Relaxed structures from a DFT study of these cases:
- an O vacancy near the interface of amorphous SiO2 on amorphous InGaZnO4
- an O vacancy with 2 N in place of 2 O beside it near the interface of amorphous SiO2 on amorphous InGaZnO4

They can include metastable forms and reference structures, such as a clean host or a free molecule. Learned potentials proposed many of the starting structures, and made any amorphous part.

A periodic cell (Ga20In20N2O147Si35Zn20, charge +4), relaxed in r2SCAN:
244
Lattice="11 0 0 0 11 0 0 0 26.3236" pbc="T T T"
Si 9.44 10.072 0.048
O 6.894 4.503 0.11
O 7.773 10.047 0.192
Zn 8.81 2.026 0.32
Zn 0.588 5.73 0.446
O 4.639 10.267 0.364
O 9.995 0.536 0.523
O 6.765 1.849 0.451
O 1.707 7.37 0.593
Ga 6.292 0.085 0.741
O 1.978 2.395 0.688
O 4.674 3.641 0.747
O 1.913 10.275 0.76
O 9.703 5.931 1.036
O 10.166 9.006 1.039
O 6.837 7.431 1.113
In 5.547 5.781 1.176
In 0.851 0.855 1.614
O 9.168 3.202 1.834
In 8.835 7.571 1.811
Ga 1.01 8.69 1.85
Zn 2.934 3.695 1.916
O 1.123 4.736 2.151
O 6.1 10.883 2.542
Zn 4.505 9.597 2.599
Ga 10.683 3.69 2.72
O 4.164 5.531 2.699
O 2.683 8.63 2.858
Zn 7.869 2.537 2.974
O 10.949 7.541 3.072
O 0.563 10.317 3.136
O 0.471 2.103 3.264
O 3.51 0.124 3.41
O 8.184 8.663 3.453
O 6.175 2.89 3.611
O 3.492 3.044 3.698
O 6.751 5.552 3.665
Zn 3.613 7.137 3.727
Zn 0.821 5.954 3.753
Zn 7.546 10.418 3.782
Ga 5.156 4.424 3.857
O 8.523 1.092 4.095
In 5.073 1.231 4.076
Ga 2.169 10.104 4.082
O 5.098 8.38 4.237
O 10.228 4.566 4.339
Zn 6.788 7.452 4.379
In 10.572 0.751 4.665
In 9.865 8.259 4.743
O 2.331 6.252 4.952
Ga 2.561 2.291 5.102
In 8.245 4.997 5.071
O 6.343 10.996 5.345
O 1.642 0.715 5.409
O 8.364 6.989 5.542
O 4.753 4.794 5.642
O 2.293 9.158 5.64
O 9.864 10.065 5.685
O 4.235 1.938 6.04
Zn 5.202 9.403 5.951
Zn 10.728 3.731 6.149
O 0.102 7.152 6.094
In 7.792 1.331 6.229
O 1.694 3.604 6.17
O 9.873 1.969 6.321
O 7.278 3.497 6.261
Ga 2.995 5.013 6.255
Ga 1.852 7.595 6.441
Ga 5.406 3.504 6.869
O 9.367 4.9 7.121
O 6.168 8.082 7.091
In 1.995 10.538 7.246
O 3.1 6.524 7.403
Ga 10.025 6.639 7.488
O 4.179 10.137 7.462
Zn 9.908 9.93 7.611
Ga 4.52 0.902 7.769
O 6.056 1.902 7.821
O 3.643 3.94 7.836
Zn 5.149 6.665 7.866
O 7.839 10.654 7.955
O 9.219 8.168 8.12
Ga 7.474 8.773 8.134
Ga 7.917 4.124 8.196
O 1.585 8.644 8.243
O 0.238 0.093 8.251
Zn 10.227 1.723 8.305
O 6.089 4.835 8.281
O 2.753 1.217 8.414
Ga 2.175 2.983 8.472
O 8.4 2.371 8.734
O 0.349 6.114 8.739
O 0.376 3.262 8.799
Ga 7.149 0.954 9.205
In 2.227 6.95 9.402
Zn 4.522 4.297 9.594
O 4.451 7.508 9.574
O 5.227 0.455 9.709
Ga 10.575 4.733 9.674
O 8.698 5.207 9.654
In 4.806 9.472 9.95
O 7.122 8.38 9.951
Zn 0.947 9.53 9.953
O 3.026 3.059 10.225
O 3.356 5.556 10.62
Ga 7.831 6.633 10.553
O 6.021 3.317 10.657
O 10.445 10.422 10.676
O 7.728 0.31 10.841
In 2.996 1.096 10.803
O 2.852 10.069 10.794
O 1.401 7.912 11.151
O 0.336 4.907 11.336
Ga 4.683 6.684 11.358
In 8.658 9.542 11.401
Zn 2.158 4.197 11.527
O 9.587 2.498 11.551
N 6.101 2.574 11.623
O 6.418 5.952 11.569
O 9.085 7.489 11.568
Ga 10.669 0.966 11.677
O 1.274 1.749 11.89
O 4.755 8.489 12.041
In 7.963 1.616 12.451
In 0.151 6.799 12.475
Zn 10.148 3.966 12.718
O 3.614 1.493 12.847
In 2.625 8.937 12.767
O 9.81 0.032 13.102
Si 5.123 1.914 13.059
O 4.33 6.016 13.15
O 6.09 0.689 13.349
O 7.505 9.477 13.344
O 2.29 4.309 13.465
In 6.176 5.192 13.647
N 9.722 5.636 13.644
O 2.015 6.997 13.626
O 10.377 8.488 13.57
Ga 5.826 8.746 13.563
O 5.472 3.292 13.736
Zn 8.682 7.484 13.656
O 1.317 10.305 13.652
In 1.809 2.179 13.939
Si 2.95 5.711 14.009
Si 10.76 9.993 13.991
O 10.758 2.666 14.159
O 6.771 7.277 14.375
O 8.242 1.802 14.511
O 4.298 9.209 14.52
Zn 7.366 10.977 14.711
Si 9.538 2.501 15.234
Si 9.768 5.415 15.34
O 3.437 5.652 15.539
O 10.297 10.143 15.542
O 6.575 5.114 15.635
O 9.144 3.972 15.749
O 2.419 2.172 15.826
Si 7.16 6.564 15.899
O 8.786 6.613 15.939
O 0.208 5.545 16.067
Si 4.244 9.772 16.069
O 5.662 10.63 16.197
O 2.951 10.67 16.305
O 9.966 1.562 16.467
O 8.029 10.807 16.689
Si 9.681 0.001 16.75
Si 2.639 1.122 17.01
O 4.569 3.776 17.033
Si 3.643 5.09 17.052
O 6.586 7.454 17.08
O 4.289 8.634 17.192
Si 6.597 0.226 17.429
O 6.429 1.824 17.469
Si 0.664 5.386 17.62
O 2.176 4.804 17.667
O 1.385 1.028 18
O 3.926 1.453 17.953
Si 5.074 2.595 17.992
O 4.425 6.169 17.98
Si 5.222 7.557 17.964
O 10.224 10.591 18.19
O 0.634 6.869 18.276
O 10.661 4.402 18.423
O 6.375 10.551 18.854
Si 0.183 0.655 18.993
O 10.23 1.919 19.305
O 5.734 8.08 19.408
O 5.391 3.142 19.472
Si 10.436 3.46 19.724
Si 1.127 7.318 19.74
O 2.612 7.985 19.674
Si 5.788 9.591 20.037
O 0.749 10.99 20.329
O 0.139 8.414 20.408
O 4.251 9.898 20.433
O 3.207 4.218 20.467
O 0.761 3.467 20.648
O 9.141 3.959 20.579
Si 4.761 3.909 20.737
O 1.215 6.02 20.694
O 5.47 5.352 20.981
Si 3.304 8.695 20.967
Si 1.792 4.586 21.137
Si 0.664 9.691 21.272
O 6.632 9.752 21.392
O 4.092 7.567 21.824
O 2.132 9.34 21.868
O 4.927 3.016 22.075
Si 8.83 3.933 22.163
Si 5.099 6.365 22.187
O 7.521 3.057 22.529
O 10.707 10.011 22.506
O 1.956 4.628 22.746
O 6.486 7.023 22.664
O 8.615 5.432 22.783
O 8.933 8.095 22.85
O 6.013 0.861 22.946
O 10.183 3.398 22.882
Si 6.677 10.394 22.9
Si 6.098 2.46 23.036
Si 7.985 6.849 23.209
O 8.255 10.643 23.186
Si 9.433 9.565 23.338
O 4.43 5.473 23.395
Si 2.982 4.952 23.936
O 6.015 9.481 24.053
Si 10.59 3.38 24.439
O 5.802 2.908 24.584
O 0.737 2.261 24.71
O 3.018 3.579 24.834
O 2.438 6.209 24.827
O 7.829 6.825 24.847
O 9.846 9.579 24.904
O 9.121 3.092 25.145
O 10.914 4.829 25.133
O 2.955 8.965 25.146
O 2.963 0.804 25.186
Si 2.221 2.269 25.388
In 6.315 8.245 25.591
In 8.761 5.135 25.738
Si 2.9 7.449 25.769
Si 3.123 10.37 25.97
Si 5.939 3.187 26.164
O 4.461 7.157 26.227

A periodic cell (Ga20In20N2O147Si35Zn20, charge +4, net moment 2 μB), relaxed in r2SCAN:
244
Lattice="11 0 0 0 11 0 0 0 26.3236" pbc="T T T"
Si 9.441 10.08 0.028
O 6.896 4.513 0.114
O 7.776 10.054 0.178
Zn 8.8 2.027 0.289
O 6.763 1.858 0.439
Zn 0.608 5.746 0.423
O 4.626 10.29 0.376
O 9.992 0.548 0.49
O 1.721 7.386 0.594
Ga 6.293 0.091 0.727
O 1.976 2.408 0.664
O 4.675 3.65 0.746
O 1.903 10.292 0.739
O 9.729 5.935 1.039
O 10.178 9.02 1.016
O 6.877 7.43 1.105
In 5.58 5.792 1.215
In 0.838 0.881 1.585
O 9.151 3.229 1.787
In 8.873 7.582 1.813
Ga 1.007 8.716 1.835
Zn 2.925 3.721 1.884
O 1.12 4.755 2.137
O 6.106 10.899 2.529
Zn 4.493 9.622 2.559
Ga 10.661 3.72 2.683
O 4.135 5.546 2.68
O 2.673 8.658 2.843
Zn 7.852 2.57 2.933
O 10.94 7.569 3.072
O 0.551 10.355 3.098
O 0.449 2.135 3.227
O 3.514 0.133 3.413
O 8.197 8.688 3.432
O 6.174 2.908 3.621
O 6.718 5.552 3.601
O 3.493 3.066 3.662
Zn 0.812 5.973 3.733
Zn 3.587 7.153 3.696
Zn 7.576 10.449 3.75
Ga 5.11 4.421 3.843
O 8.527 1.135 4.056
In 5.079 1.239 4.068
Ga 2.149 10.132 4.058
O 5.091 8.384 4.179
O 10.188 4.592 4.301
Zn 6.782 7.464 4.289
In 10.566 0.773 4.633
In 9.855 8.263 4.761
O 2.317 6.282 4.942
In 8.205 5.011 5.043
Ga 2.553 2.329 5.069
O 6.372 0.019 5.318
O 1.627 0.763 5.372
O 8.307 7.001 5.5
O 4.74 4.818 5.634
O 2.015 9.171 5.59
O 9.808 10.097 5.655
Zn 5.241 9.409 5.87
O 4.23 1.988 6.011
O 1.67 3.648 6.101
Zn 10.712 3.763 6.096
O 0.066 7.111 6.103
In 7.798 1.351 6.2
Ga 2.975 5.032 6.243
O 9.865 1.999 6.299
O 7.263 3.516 6.258
Ga 1.815 7.596 6.433
Ga 5.376 3.497 6.843
O 9.353 4.908 7.116
O 6.135 8.132 7.113
O 4.073 10.197 7.175
In 1.952 10.561 7.198
O 3.089 6.549 7.392
Ga 10.019 6.632 7.522
Zn 9.884 9.954 7.581
Ga 4.52 0.861 7.712
O 6.028 1.913 7.811
O 3.599 3.955 7.821
Zn 5.134 6.691 7.853
O 7.855 10.66 7.938
O 9.21 8.177 8.108
Ga 7.469 8.79 8.13
O 0.216 0.112 8.223
Ga 7.901 4.122 8.173
Zn 10.216 1.747 8.273
O 6.067 4.843 8.275
O 1.593 8.658 8.253
O 2.769 1.196 8.434
Ga 2.19 2.959 8.508
O 8.381 2.372 8.732
O 0.391 3.25 8.823
O 0.348 6.121 8.767
Ga 7.136 0.94 9.187
In 2.245 6.965 9.402
O 5.267 0.314 9.559
Zn 4.53 4.323 9.55
O 8.691 5.197 9.647
O 4.466 7.487 9.602
Ga 10.576 4.726 9.677
Zn 0.983 9.53 9.948
O 7.131 8.379 9.96
In 4.935 9.403 10.112
O 3.087 3.045 10.235
O 3.344 5.542 10.622
Ga 7.834 6.617 10.561
O 10.49 10.433 10.673
O 7.718 0.245 10.822
In 3.026 1.077 10.806
O 5.96 3.447 10.827
O 2.918 10.053 10.849
O 1.415 7.913 11.162
O 0.328 4.868 11.346
N 5.87 2.362 11.405
Ga 4.687 6.633 11.382
In 8.719 9.51 11.388
Zn 2.163 4.172 11.523
O 9.513 2.465 11.589
O 6.447 5.995 11.627
O 9.115 7.465 11.55
Ga 10.682 0.983 11.668
O 1.289 1.768 11.872
O 4.779 8.443 12.088
In 7.962 1.453 12.484
In 0.175 6.775 12.473
Zn 10.124 3.946 12.723
In 2.628 8.934 12.786
O 3.644 1.464 12.862
O 9.808 0.021 13.078
Si 5.146 1.927 13.11
O 4.336 5.984 13.166
O 6.117 0.69 13.369
O 7.514 9.479 13.356
O 2.278 4.304 13.468
O 10.38 8.483 13.545
O 2.028 6.991 13.636
Zn 8.698 7.449 13.646
Ga 5.858 8.703 13.6
In 6.173 5.136 13.677
N 9.742 5.626 13.65
O 1.311 10.309 13.66
O 5.41 3.279 13.834
In 1.833 2.177 13.937
Si 2.953 5.695 14.021
Si 10.754 9.984 13.984
O 10.767 2.63 14.143
O 6.806 7.25 14.39
O 8.249 1.766 14.53
O 4.33 9.202 14.541
Zn 7.345 10.942 14.776
Si 9.555 2.475 15.231
Si 9.79 5.395 15.344
O 10.268 10.126 15.527
O 3.438 5.647 15.55
O 9.165 3.949 15.737
O 6.594 5.1 15.664
O 2.434 2.174 15.827
Si 7.189 6.546 15.917
O 8.814 6.587 15.961
O 0.235 5.519 16.065
Si 4.268 9.773 16.085
O 5.687 10.638 16.217
O 2.974 10.672 16.305
O 9.995 1.545 16.467
O 8.045 10.804 16.735
Si 9.699 10.988 16.758
Si 2.664 1.125 17.009
O 4.582 3.779 17.043
Si 3.657 5.091 17.063
O 6.611 7.452 17.087
O 4.316 8.643 17.212
Si 6.614 0.236 17.463
O 6.454 1.834 17.491
Si 0.678 5.375 17.623
O 2.194 4.807 17.688
O 3.954 1.449 17.949
O 1.415 1.035 18.004
Si 5.091 2.601 18.001
O 4.445 6.172 17.984
Si 5.249 7.556 17.974
O 10.272 10.571 18.183
O 0.627 6.861 18.27
O 10.676 4.383 18.416
O 6.373 10.56 18.882
Si 0.214 0.646 18.991
O 10.25 1.901 19.303
O 5.755 8.08 19.419
O 5.395 3.147 19.482
Si 10.45 3.443 19.72
Si 1.116 7.314 19.735
O 2.605 7.974 19.673
Si 5.784 9.588 20.054
O 0.783 10.983 20.326
O 0.132 8.415 20.4
O 4.241 9.886 20.431
O 3.214 4.242 20.475
O 0.774 3.461 20.646
O 9.144 3.938 20.558
Si 4.765 3.919 20.744
O 1.196 6.016 20.69
O 5.49 5.354 20.99
Si 3.297 8.682 20.966
Si 1.791 4.592 21.14
Si 0.666 9.686 21.269
O 6.617 9.753 21.413
O 4.092 7.559 21.819
O 2.125 9.319 21.875
O 4.923 3.019 22.078
Si 8.828 3.936 22.141
Si 5.106 6.367 22.192
O 7.52 3.062 22.517
O 10.699 10.024 22.488
O 1.954 4.647 22.749
O 8.611 5.446 22.725
O 6.482 7.038 22.683
O 8.928 8.105 22.831
O 10.184 3.415 22.865
Si 6.673 10.403 22.916
O 6.009 0.871 22.959
Si 6.099 2.47 23.037
Si 7.993 6.85 23.195
O 8.253 10.654 23.184
Si 9.429 9.572 23.324
O 4.435 5.475 23.396
Si 2.988 4.958 23.937
O 6.017 9.497 24.078
Si 10.592 3.392 24.422
O 5.809 2.931 24.579
O 0.738 2.271 24.685
O 3.027 3.578 24.819
O 2.455 6.209 24.844
O 7.858 6.814 24.834
O 9.846 9.575 24.888
O 9.121 3.103 25.123
O 10.919 4.836 25.123
O 2.972 8.967 25.143
O 2.962 0.808 25.164
Si 2.221 2.272 25.366
In 6.341 8.226 25.582
In 8.77 5.132 25.759
Si 2.922 7.456 25.778
Si 3.12 10.379 25.958
Si 5.936 3.202 26.161
O 4.482 7.166 26.242

A periodic cell (Ga20In20N2O147Si35Zn20, charge +4, net moment 2 μB), relaxed in r2SCAN:
244
Lattice="11 0 0 0 11 0 0 0 26.3236" pbc="T T T"
Si 9.432 10.088 0.038
O 6.898 4.526 0.13
O 7.767 10.069 0.181
Zn 8.799 2.043 0.289
O 6.762 1.871 0.435
Zn 0.608 5.754 0.42
O 4.636 10.302 0.357
O 9.99 0.559 0.481
O 1.718 7.397 0.591
Ga 6.289 0.11 0.736
O 1.973 2.417 0.657
O 4.669 3.661 0.747
O 1.911 10.301 0.739
O 9.729 5.952 1.023
O 10.175 9.038 1.032
O 6.887 7.444 1.107
In 5.591 5.808 1.235
In 0.838 0.884 1.58
O 9.157 3.235 1.788
In 8.881 7.588 1.827
Ga 1.011 8.721 1.844
Zn 2.93 3.725 1.888
O 1.126 4.76 2.127
O 6.111 10.898 2.534
Zn 4.507 9.617 2.578
Ga 10.674 3.718 2.676
O 4.138 5.546 2.686
O 2.68 8.661 2.843
Zn 7.87 2.57 2.947
O 10.941 7.571 3.074
O 0.562 10.358 3.1
O 0.456 2.133 3.221
O 3.535 0.128 3.429
O 8.2 8.691 3.443
O 6.177 2.904 3.594
O 6.725 5.55 3.593
O 3.504 3.059 3.662
Zn 0.814 5.972 3.735
Zn 3.586 7.15 3.703
Ga 5.115 4.414 3.844
Zn 7.584 10.453 3.754
O 8.543 1.133 4.063
In 5.095 1.241 4.083
Ga 2.16 10.135 4.062
O 5.097 8.376 4.181
O 10.205 4.593 4.289
Zn 6.787 7.457 4.302
In 10.581 0.771 4.635
In 9.858 8.268 4.769
O 2.318 6.279 4.941
In 8.219 5.001 5.036
Ga 2.575 2.332 5.081
O 6.388 0.014 5.325
O 1.641 0.766 5.377
O 8.313 6.992 5.496
O 4.753 4.81 5.632
O 2.009 9.171 5.591
O 9.814 10.101 5.672
Zn 5.247 9.403 5.867
O 4.248 1.994 6.026
O 1.699 3.655 6.1
Zn 10.746 3.761 6.08
O 0.062 7.122 6.107
In 7.826 1.335 6.22
O 7.28 3.485 6.235
O 9.901 1.995 6.3
Ga 2.997 5.035 6.255
Ga 1.815 7.59 6.428
Ga 5.395 3.5 6.859
O 9.378 4.899 7.073
O 6.145 8.121 7.106
O 4.08 10.201 7.162
In 1.961 10.561 7.201
O 3.095 6.558 7.38
Ga 10.018 6.625 7.524
Zn 9.892 9.946 7.597
Ga 4.533 0.852 7.719
O 6.04 1.892 7.831
O 3.642 3.985 7.861
Zn 5.13 6.704 7.884
O 7.859 10.678 7.946
Ga 7.941 4.106 8.146
O 9.195 8.168 8.121
Ga 7.461 8.818 8.119
O 6.108 4.802 8.242
O 0.23 0.096 8.255
Zn 10.259 1.753 8.271
O 1.591 8.66 8.251
O 2.787 1.194 8.443
Ga 2.259 2.976 8.551
O 8.411 2.358 8.71
O 0.449 3.242 8.827
O 0.372 6.128 8.751
Ga 7.13 0.961 9.204
In 2.269 6.969 9.402
O 5.233 0.31 9.622
Zn 4.663 4.349 9.624
Ga 10.616 4.718 9.649
O 8.755 5.189 9.581
O 4.416 7.49 9.591
Zn 0.923 9.496 9.91
O 7.099 8.464 9.957
In 4.981 9.354 10.172
O 3.174 3.026 10.265
Ga 7.775 6.562 10.467
O 3.302 5.528 10.648
O 10.431 10.359 10.669
O 7.701 0.287 10.85
In 3.135 1.029 10.763
O 5.922 2.896 10.762
O 2.98 10.002 10.901
O 6.298 5.731 11.061
O 1.383 7.917 11.159
O 0.356 4.852 11.324
Ga 4.706 6.511 11.402
In 8.636 9.483 11.395
O 9.586 2.44 11.546
Zn 2.168 4.117 11.506
O 8.994 7.41 11.539
Ga 10.687 0.913 11.635
O 1.327 1.647 11.833
N 6.024 2.856 11.988
O 4.782 8.263 12.154
In 0.16 6.767 12.428
In 7.992 1.537 12.467
Zn 10.174 3.922 12.697
O 3.697 1.419 12.83
In 2.618 8.913 12.757
O 9.758 10.971 13.064
O 4.405 5.669 13.196
O 6.178 0.554 13.285
Si 5.16 1.782 13.33
O 2.222 4.213 13.478
O 10.348 8.438 13.518
O 7.491 9.232 13.453
N 9.811 5.603 13.623
O 2.095 6.928 13.592
Zn 8.631 7.323 13.592
Ga 5.824 8.459 13.695
O 1.279 10.277 13.662
In 1.817 2.031 13.895
Si 2.929 5.596 13.964
Si 10.715 9.935 13.965
O 10.763 2.569 14.107
O 8.232 1.759 14.522
O 6.68 6.939 14.452
O 5.249 2.751 14.555
O 4.317 9.118 14.574
In 5.559 4.707 14.68
Zn 7.391 10.831 14.704
Si 9.557 2.458 15.201
Si 9.83 5.397 15.304
O 3.532 5.519 15.516
O 10.234 10.097 15.512
O 9.194 3.95 15.69
O 2.342 2.167 15.813
O 8.864 6.618 15.911
Si 7.249 6.568 16.012
O 0.253 5.534 16.07
Si 4.256 9.78 16.077
O 6.716 5.088 16.235
O 2.953 10.681 16.246
O 5.66 10.659 16.179
O 9.988 1.532 16.445
O 8.022 10.81 16.694
Si 9.676 10.978 16.736
Si 2.621 1.115 16.981
O 6.65 7.632 17.047
O 4.525 3.802 17.099
Si 3.629 5.135 17.14
O 4.303 8.706 17.262
Si 6.593 0.25 17.418
O 6.423 1.849 17.473
Si 0.623 5.425 17.644
O 2.168 4.923 17.734
O 3.916 1.448 17.916
O 4.49 6.241 17.933
O 1.396 0.989 18
Si 5.06 2.581 18.016
Si 5.294 7.635 17.964
O 10.23 10.568 18.172
O 0.534 6.906 18.291
O 10.655 4.394 18.416
O 6.356 10.579 18.844
Si 0.18 0.636 18.981
O 10.235 1.909 19.278
O 5.791 8.101 19.427
O 5.361 3.108 19.5
Si 10.431 3.445 19.718
O 2.562 7.991 19.656
Si 1.073 7.334 19.751
Si 5.787 9.623 20.04
O 0.732 10.987 20.329
O 0.102 8.422 20.447
O 4.233 9.891 20.393
O 3.194 4.232 20.465
O 0.757 3.463 20.64
O 9.127 3.938 20.555
O 1.179 6.014 20.669
Si 4.743 3.906 20.755
Si 3.284 8.695 20.939
O 5.467 5.345 20.965
Si 1.774 4.594 21.137
Si 0.653 9.703 21.291
O 6.612 9.814 21.397
O 4.079 7.561 21.775
O 2.13 9.346 21.859
O 4.904 3.021 22.094
Si 8.816 3.949 22.141
Si 5.096 6.375 22.162
O 7.504 3.079 22.514
O 10.711 10.036 22.529
O 6.478 7.048 22.625
O 1.946 4.666 22.741
O 8.606 5.462 22.712
O 8.917 8.12 22.825
O 10.173 3.427 22.86
Si 6.675 10.422 22.919
O 6.007 0.887 22.992
Si 6.09 2.487 23.054
Si 7.975 6.865 23.178
O 8.257 10.671 23.182
Si 9.422 9.578 23.336
O 4.426 5.492 23.373
Si 2.985 4.972 23.931
O 6.027 9.481 24.052
Si 10.585 3.409 24.419
O 5.807 2.964 24.587
O 0.733 2.288 24.678
O 3.023 3.588 24.806
O 2.462 6.222 24.842
O 7.819 6.817 24.813
O 9.823 9.562 24.902
O 9.114 3.122 25.121
O 10.914 4.855 25.111
O 2.975 8.977 25.141
O 2.956 0.818 25.156
Si 2.217 2.284 25.361
In 6.334 8.251 25.597
In 8.76 5.155 25.75
Si 2.925 7.468 25.783
Si 3.124 10.391 25.955
Si 5.935 3.219 26.173
O 4.483 7.179 26.253

A periodic cell (Ga20In20N2O147Si35Zn20, charge +3, net moment 1 μB), relaxed in r2SCAN:
244
Lattice="11 0 0 0 11 0 0 0 26.3236" pbc="T T T"
Si 9.444 10.102 0.045
O 6.906 4.529 0.11
O 7.779 10.084 0.186
Zn 8.823 2.071 0.349
O 4.697 10.278 0.276
O 10.009 0.569 0.5
O 6.776 1.88 0.462
Zn 0.579 5.748 0.455
O 1.7 7.395 0.582
O 2.004 2.422 0.67
O 4.676 3.67 0.736
O 1.965 10.303 0.747
Ga 6.303 0.118 0.756
O 9.691 5.979 0.98
O 10.177 9.041 1.035
O 6.84 7.474 1.124
In 5.584 5.802 1.222
In 0.878 0.87 1.585
In 8.85 7.602 1.805
O 9.159 3.251 1.855
Zn 2.929 3.739 1.914
Ga 1.016 8.702 1.863
O 1.104 4.759 2.152
O 6.103 10.853 2.542
Zn 4.532 9.572 2.644
Ga 10.687 3.694 2.742
O 4.149 5.532 2.693
O 2.697 8.631 2.853
Zn 7.854 2.572 2.987
O 10.946 7.543 3.071
O 0.582 10.328 3.091
O 0.473 2.099 3.231
O 3.536 0.113 3.426
O 8.199 8.677 3.445
O 6.122 2.868 3.532
O 6.741 5.515 3.61
O 3.453 3.091 3.7
Zn 3.58 7.118 3.736
Zn 0.795 5.952 3.798
Zn 7.585 10.435 3.78
Ga 5.122 4.399 3.859
O 8.532 1.118 4.073
In 5.101 1.203 4.119
Ga 2.167 10.116 4.077
O 5.1 8.339 4.223
Zn 6.793 7.424 4.312
O 10.249 4.553 4.374
In 10.574 0.757 4.641
In 9.865 8.245 4.763
O 2.327 6.224 4.973
Ga 2.582 2.293 5.107
In 8.238 4.98 5.073
O 6.393 10.979 5.342
O 1.641 0.727 5.38
O 8.328 6.979 5.488
O 2.07 9.131 5.598
O 4.775 4.794 5.651
O 9.854 10.071 5.662
Zn 5.266 9.362 5.926
O 4.249 1.954 6.014
O 0.077 7.09 6.098
O 7.265 3.47 6.206
O 1.733 3.582 6.244
Zn 10.732 3.729 6.234
In 7.816 1.338 6.259
O 9.905 1.951 6.303
Ga 3.034 5.009 6.287
Ga 1.824 7.569 6.47
Ga 5.42 3.505 6.905
O 9.326 4.913 7.123
O 6.155 8.071 7.142
O 4.102 10.163 7.226
In 1.973 10.522 7.215
O 3.111 6.518 7.411
Ga 10.022 6.626 7.526
Zn 9.869 9.945 7.596
Ga 4.533 0.846 7.739
O 6.048 1.888 7.802
O 3.705 3.926 7.894
Zn 5.187 6.614 7.938
O 7.857 10.648 7.936
O 9.207 8.163 8.106
Ga 7.921 4.119 8.24
O 1.602 8.613 8.241
Ga 7.465 8.784 8.162
O 0.235 0.055 8.273
Zn 10.232 1.685 8.308
O 6.13 4.801 8.311
O 2.766 1.2 8.375
Ga 2.148 2.973 8.367
O 8.412 2.341 8.64
O 0.319 3.292 8.656
O 0.363 6.109 8.748
Ga 7.135 0.969 9.21
In 2.266 6.917 9.412
O 5.284 0.323 9.576
O 4.457 7.479 9.608
Ga 10.589 4.708 9.661
O 8.721 5.208 9.667
Zn 4.517 4.048 9.754
Zn 0.949 9.485 9.933
O 7.112 8.366 9.976
In 4.901 9.412 10.104
O 2.741 3.032 10.174
O 3.366 5.498 10.63
Ga 7.825 6.613 10.573
O 10.48 10.337 10.739
O 7.834 0.287 10.772
In 2.894 1.084 10.779
O 2.891 10.049 10.808
O 6.741 2.948 10.894
O 1.415 7.879 11.146
N 5.424 2.937 11.151
O 0.322 4.906 11.325
Ga 4.686 6.607 11.369
O 9.668 2.472 11.495
Zn 2.138 4.211 11.543
In 8.654 9.541 11.482
O 6.433 5.944 11.606
O 9.07 7.478 11.59
Ga 10.642 0.882 11.739
O 1.24 1.636 11.966
O 4.75 8.427 12.069
In 7.915 1.758 12.252
In 0.156 6.781 12.47
Zn 10.179 3.93 12.697
O 3.595 1.576 12.764
Si 5.078 2.163 12.794
In 2.617 8.912 12.752
O 6.107 0.938 12.978
O 4.334 6.025 13.186
O 9.792 10.959 13.159
O 7.376 9.573 13.328
O 2.271 4.315 13.473
N 9.741 5.586 13.642
O 2.004 6.987 13.631
Zn 8.691 7.375 13.641
O 10.345 8.424 13.606
Ga 5.808 8.683 13.594
In 6.17 5.124 13.661
O 1.309 10.217 13.692
O 5.344 3.32 13.827
In 1.844 2.175 13.937
Si 2.945 5.708 14.018
Si 10.752 9.923 14.032
O 10.773 2.657 14.136
O 8.22 1.872 14.374
O 6.821 7.263 14.366
Zn 7.215 0.157 14.522
O 4.271 9.191 14.514
Si 9.521 2.485 15.165
Si 9.781 5.376 15.336
O 3.402 5.661 15.557
O 10.326 10.06 15.594
O 6.562 5.121 15.661
O 9.153 3.941 15.75
O 2.356 2.19 15.855
Si 7.182 6.555 15.899
O 8.806 6.574 15.949
Si 4.226 9.805 16.038
O 0.222 5.523 16.063
O 5.621 10.711 16.096
O 2.921 10.68 16.293
O 9.931 1.521 16.384
O 7.989 10.819 16.599
Si 9.634 10.974 16.711
Si 2.6 1.123 17.012
O 4.545 3.799 17.069
Si 3.632 5.116 17.066
O 6.609 7.475 17.06
O 4.335 8.697 17.187
Si 6.582 0.248 17.343
O 6.404 1.843 17.431
Si 0.658 5.407 17.619
O 2.173 4.841 17.712
O 3.894 1.456 17.949
Si 5.246 7.588 17.939
O 1.348 0.998 18.006
Si 5.05 2.59 17.986
O 4.426 6.214 17.962
O 10.13 10.626 18.19
O 0.615 6.902 18.252
O 10.644 4.446 18.435
O 6.356 10.554 18.765
Si 0.116 0.669 18.977
O 10.199 1.962 19.284
O 5.755 8.098 19.391
O 5.387 3.097 19.48
O 2.607 8.026 19.626
Si 10.415 3.493 19.725
Si 1.133 7.339 19.71
Si 5.801 9.623 19.983
O 0.661 0.011 20.329
O 0.143 8.416 20.406
O 4.264 9.925 20.386
O 3.195 4.162 20.462
O 9.13 3.999 20.596
O 1.256 6.033 20.648
O 0.736 3.491 20.653
Si 4.753 3.883 20.73
O 5.437 5.343 20.936
Si 3.312 8.726 20.917
Si 1.794 4.594 21.122
Si 0.658 9.704 21.26
O 6.649 9.818 21.331
O 4.089 7.585 21.768
O 2.149 9.387 21.817
O 4.935 3.02 22.086
Si 5.094 6.379 22.131
Si 8.83 3.948 22.182
O 7.527 3.061 22.532
O 10.739 9.983 22.53
O 6.502 7.024 22.558
O 1.959 4.671 22.729
O 8.61 5.433 22.841
O 8.935 8.095 22.848
O 10.187 3.408 22.887
Si 6.698 10.402 22.864
O 6.026 0.866 22.967
Si 6.106 2.466 23.049
O 8.278 10.654 23.14
Si 7.957 6.869 23.201
Si 9.439 9.563 23.334
O 4.435 5.508 23.361
Si 2.994 4.983 23.918
O 6.058 9.435 23.979
Si 10.601 3.401 24.445
O 5.816 2.926 24.59
O 0.753 2.285 24.703
O 3.035 3.6 24.8
O 2.458 6.231 24.822
O 7.755 6.855 24.83
O 9.831 9.588 24.903
O 10.927 4.854 25.12
O 2.972 8.977 25.13
O 2.982 0.828 25.159
O 9.134 3.115 25.154
Si 2.243 2.294 25.372
In 6.276 8.302 25.616
In 8.751 5.176 25.691
Si 2.908 7.468 25.775
Si 3.155 10.391 25.942
Si 5.947 3.215 26.172
O 4.46 7.177 26.255
